Relaxed structures: Pm-3m TmTl(100) on I4mm Pb2ZrTiO6(110) [perovskite (100)]

5 cells of TmTl(100) on 2 of Pb2ZrTiO6(110), with [02-1] along [1-10]; the film is strained by +0.0% and −3.0% in the plane and +3.5% along its normal. The learned potential PET-MAD placed the film on the substrate, for up to three pairs of terminations. DFT then relaxed up to 6 Å on each side of the interface, with the rest of the substrate held and the rest of the film rigid, and the same atoms of each slab alone.

The interface (60 O, 20 Pb, 10 Ti, 20 Tl, 20 Tm and 10 Zr atoms), relaxed in r2SCAN+rVV10:
140
Lattice="5.5953 5.7694 0 -5.9489 5.7694 0 0 0 48" pbc="T T F"
Pb 1.294 1.429 6.911
O -0.969 1.557 6.884
Pb 1.118 7.198 6.911
O -1.146 7.326 6.884
O 1.717 3.702 7.013
Pb -1.679 3.868 6.985
O 1.54 9.471 7.013
Pb -1.856 9.637 6.985
Ti 1.471 4.09 8.836
O -0.027 5.159 8.777
O -2.955 5.53 8.8
O 2.817 5.53 8.8
Ti 1.294 9.859 8.836
O -0.204 10.928 8.777
O -2.34 2.859 8.935
Zr -1.453 6.901 8.878
Zr 4.319 6.901 8.878
O -2.517 8.628 8.935
O 0.627 2.264 8.979
O 0.45 8.033 8.979
O -4.029 3.917 10.846
O 1.743 3.917 10.846
Pb -1.587 4.1 10.94
Pb -1.764 9.869 10.94
O -1.052 1.108 10.967
O -1.229 6.878 10.967
Pb -4.516 7.1 10.994
Pb 1.256 7.1 10.994
Ti -1.277 1.239 12.925
O 0.276 2.449 12.925
O -2.594 2.515 12.925
Zr -4.265 4.136 12.925
Zr 1.508 4.136 12.925
O -2.616 5.418 12.925
O 3.156 5.418 12.925
O -5.667 5.496 12.925
O 0.105 5.496 12.925
Ti -1.454 7.008 12.925
O 0.1 8.218 12.925
O -2.77 8.285 12.925
O -1.081 1.049 14.875
Pb -1.526 4.279 14.934
O -1.258 6.818 14.875
Pb -4.501 7.164 14.934
Pb 1.271 7.164 14.934
Pb -1.703 10.049 14.934
O -4.056 3.934 14.993
O 1.716 3.933 14.993
Zr -1.29 1.251 16.943
O 0.358 2.534 16.943
O -2.692 2.611 16.943
Ti -4.252 4.124 16.943
Ti 1.52 4.124 16.943
O -2.698 5.334 16.943
O 3.074 5.334 16.943
O -5.568 5.4 16.943
O 0.204 5.4 16.943
Zr -1.467 7.021 16.943
O 0.182 8.303 16.943
O -2.869 8.38 16.943
O -4.056 3.934 18.893
O 1.716 3.933 18.893
O -1.081 1.049 19.011
Pb -1.526 4.279 18.952
O -1.258 6.818 19.011
Pb -4.501 7.164 18.952
Pb 1.271 7.164 18.952
Pb -1.703 10.049 18.952
O 0.144 2.533 20.788
O 3.076 5.472 20.823
O -2.747 8.306 20.789
Ti -1.301 1.287 20.917
Zr -4.23 4.186 20.926
Ti -1.437 7.074 20.921
O 0.096 8.298 20.882
O 2.886 8.265 20.894
Zr 1.539 4.032 21.018
O 0.242 5.561 21.009
O -2.608 5.488 21.102
O -0.135 11.254 21.061
Pb 1.415 7.023 22.605
Pb -1.408 10.132 22.79
O 4.102 6.801 22.946
O -1.061 7.058 22.921
Pb -1.661 4.413 23.129
O 1.457 9.675 23.053
O 1.737 4.444 23.253
Pb -4.173 7.076 23.36
Ti -4.679 4.556 24.743
Zr -0.933 1.151 24.84
Zr -1.499 7.106 24.871
Ti 1.746 4.31 25.014
O -2.382 2.602 25.476
O 0.421 2.81 25.502
O 0.349 5.679 25.495
O 0.07 8.683 25.624
O 3.12 5.621 25.683
O -2.831 8.747 25.665
O -5.546 5.71 26.145
Tm -1.194 4.209 26.301
Tm 1.653 7.24 26.415
O -2.157 6.234 26.708
Tm -1.407 9.997 26.811
Tm -4.185 7.304 26.85
Tm -1.374 6.707 28.602
Tl 4.247 6.944 29.044
Tl 0.019 4.12 29.167
Tl 1.056 8.249 29.332
Tl 3.06 3.399 29.399
Tl -3.893 5.57 29.742
Tm 1.941 5.769 31.148
Tm -2.354 3.366 31.323
Tm -0.636 10.193 31.269
Tm 0.972 2.156 31.372
Tm -1.394 6.792 31.692
Tl -0.237 4.488 33.334
Tl -3.736 5.642 33.334
Tl 4.31 6.796 33.334
Tl 0.811 7.95 33.334
Tl -2.687 9.104 33.334
Tm 0.988 2.18 35.252
Tm -2.51 3.334 35.252
Tm 2.037 5.642 35.252
Tm -1.462 6.796 35.252
Tm -0.414 10.258 35.252
Tl -0.234 4.492 37.261
Tl -3.732 5.646 37.261
Tl 4.313 6.799 37.261
Tl 0.815 7.953 37.261
Tl -2.684 9.107 37.261
Tm 0.989 2.181 39.189
Tm -2.509 3.335 39.189
Tm 2.038 5.643 39.189
Tm -1.461 6.796 39.189
Tm -0.413 10.258 39.189
Tl -0.234 4.487 41.011
Tl -3.733 5.641 41.011
Tl 4.312 6.794 41.011
Tl 0.814 7.948 41.011
Tl -2.685 9.102 41.011

The strained slab of Pm-3m TmTl(100) alone (20 Tl and 20 Tm atoms), relaxed in r2SCAN+rVV10:
40
Lattice="5.5953 5.7694 0 -5.9489 5.7694 0 0 0 26.88" pbc="T T F"
Tm 1.35 2.366 6.969
Tm -2.148 3.52 6.969
Tm 2.399 5.828 6.969
Tm -1.1 6.982 6.969
Tm -0.052 10.443 6.969
Tl -0.923 1.213 8.728
Tl 0.125 4.675 8.728
Tl -3.373 5.829 8.728
Tl 1.174 8.137 8.728
Tl -2.325 9.29 8.728
Tm 1.35 2.368 10.672
Tm -2.148 3.522 10.672
Tm 2.399 5.83 10.672
Tm -1.1 6.984 10.672
Tm -0.052 10.445 10.672
Tl -0.923 1.214 12.582
Tl 0.126 4.676 12.582
Tl -3.373 5.83 12.582
Tl 1.174 8.138 12.582
Tl -2.325 9.292 12.582
Tm 1.351 2.368 14.501
Tm -2.148 3.522 14.501
Tm 2.399 5.83 14.501
Tm -1.099 6.984 14.501
Tm -0.051 10.445 14.501
Tl -0.919 1.218 16.51
Tl 0.129 4.68 16.51
Tl -3.37 5.833 16.51
Tl 1.177 8.141 16.51
Tl -2.321 9.295 16.51
Tm 1.352 2.369 18.438
Tm -2.147 3.523 18.438
Tm 2.4 5.83 18.438
Tm -1.098 6.984 18.438
Tm -0.05 10.446 18.438
Tl -0.92 1.213 20.259
Tl 0.128 4.675 20.259
Tl -3.37 5.829 20.259
Tl 1.176 8.136 20.259
Tl -2.322 9.29 20.259

The interface (60 O, 20 Pb, 10 Ti, 20 Tl, 20 Tm and 10 Zr atoms), relaxed in r2SCAN+rVV10:
140
Lattice="5.5953 5.7694 0 -5.9489 5.7694 0 0 0 48" pbc="T T F"
O 0.216 2.483 6.909
O -2.659 5.479 6.917
O 3.113 5.479 6.917
O 0.039 8.253 6.909
O -2.594 2.519 6.995
Zr -4.258 4.131 6.992
Zr 1.514 4.131 6.992
O 0.097 5.491 6.973
O -2.771 8.288 6.995
O -0.08 11.26 6.973
Ti -1.272 1.241 7.092
Ti -1.449 7.011 7.092
Pb -1.467 4.229 8.76
Pb -4.43 7.129 8.785
Pb 1.342 7.129 8.785
Pb -1.644 9.998 8.76
O -1.112 1.079 8.887
O 1.671 3.965 8.94
O -1.289 6.848 8.887
O 1.494 9.734 8.94
O -5.551 5.396 10.943
O 0.221 5.396 10.943
O -2.873 8.36 10.92
O 2.899 8.36 10.92
O 0.354 2.541 10.957
Ti 1.515 4.126 10.96
O -2.693 5.32 10.954
O 3.079 5.32 10.954
Zr -1.466 7.015 10.968
Zr 4.306 7.015 10.968
O 0.177 8.31 10.957
Ti 1.338 9.896 10.96
O -4.056 3.934 12.885
O 1.716 3.933 12.885
Pb -1.526 4.279 12.944
Pb -4.501 7.164 12.944
Pb 1.271 7.164 12.944
Pb -1.703 10.049 12.944
O -1.081 1.049 13.002
O -1.258 6.818 13.002
Ti -1.277 1.239 14.953
O 0.276 2.449 14.953
O -2.594 2.515 14.953
Zr -4.265 4.136 14.953
Zr 1.508 4.136 14.953
O -2.616 5.418 14.953
O 3.156 5.418 14.953
O -5.667 5.496 14.953
O 0.105 5.496 14.953
Ti -1.454 7.008 14.953
O 0.1 8.218 14.953
O -2.77 8.285 14.953
O -1.081 1.049 16.903
O -1.258 6.818 16.903
O -4.056 3.934 17.021
O 1.716 3.933 17.021
Pb -1.526 4.279 16.962
Pb -4.501 7.164 16.962
Pb 1.271 7.164 16.962
Pb -1.703 10.049 16.962
Zr -1.29 1.251 18.971
O 0.358 2.534 18.971
O -2.692 2.611 18.971
Ti -4.252 4.124 18.971
Ti 1.52 4.124 18.971
O -2.698 5.334 18.971
O 3.074 5.334 18.971
O -5.568 5.4 18.971
O 0.204 5.4 18.971
Zr -1.467 7.021 18.971
O 0.182 8.303 18.971
O -2.869 8.38 18.971
O 1.735 4.116 20.935
Pb -1.524 4.238 20.878
Pb -4.445 6.941 20.928
Pb 1.212 7.182 20.918
O 1.485 9.665 20.94
Pb -1.711 10.101 20.927
O -1.168 6.753 20.969
O 4.471 6.819 21.112
O -2.597 5.301 22.654
O -3.157 8.03 22.688
O -0.261 8.505 22.814
O -5.283 5.814 22.931
Ti -1.53 7.117 22.92
Zr 1.566 4.189 22.985
Zr 1.281 9.823 23.101
Ti -1.225 1.309 23.16
O 0.04 5.498 23.151
O -2.536 2.698 23.306
O 0.098 2.748 23.262
O 3.194 5.477 23.279
Tm -1.461 4.455 24.307
Tm -4.261 7.123 24.498
O -1.944 6.751 24.649
O -0.728 0.899 24.894
O 2.109 3.539 24.901
O -3.711 4.835 25.085
Tm 3.444 5.094 25.466
Pb 1.243 7.526 25.68
Tm -3.575 4.53 27.147
Pb 0.054 4.681 27.172
Pb -1.518 7.575 27.195
Pb -0.343 0.385 27.863
Tm 1.978 6.799 28.48
Tl 3.164 4.282 29.625
Tl -3.911 6.978 29.712
Tl 0.36 9.251 29.739
Tl -1.395 2.543 29.835
Tl -0.625 5.802 29.937
Tm -2.85 4.545 31.644
Tm 5.237 5.841 31.591
Tm 0.858 3.571 31.663
Tm -1.728 8.015 31.747
Tm 1.8 6.933 31.832
Tl -1.534 2.327 33.632
Tl 3.013 4.635 33.632
Tl -0.486 5.789 33.632
Tl -3.984 6.943 33.632
Tl 0.563 9.25 33.632
Tm 0.74 3.481 35.551
Tm -2.759 4.635 35.551
Tm 5.287 5.789 35.551
Tm 1.788 6.943 35.551
Tm -1.711 8.097 35.551
Tl -1.53 2.331 37.559
Tl 3.017 4.638 37.559
Tl -0.482 5.792 37.559
Tl -3.981 6.946 37.559
Tl 0.566 9.254 37.559
Tm 0.741 3.481 39.487
Tm -2.758 4.635 39.487
Tm 5.288 5.789 39.487
Tm 1.789 6.943 39.487
Tm -1.71 8.097 39.487
Tl -1.531 2.326 41.309
Tl 3.016 4.633 41.309
Tl -0.483 5.787 41.309
Tl -3.982 6.941 41.309
Tl 0.565 9.249 41.309
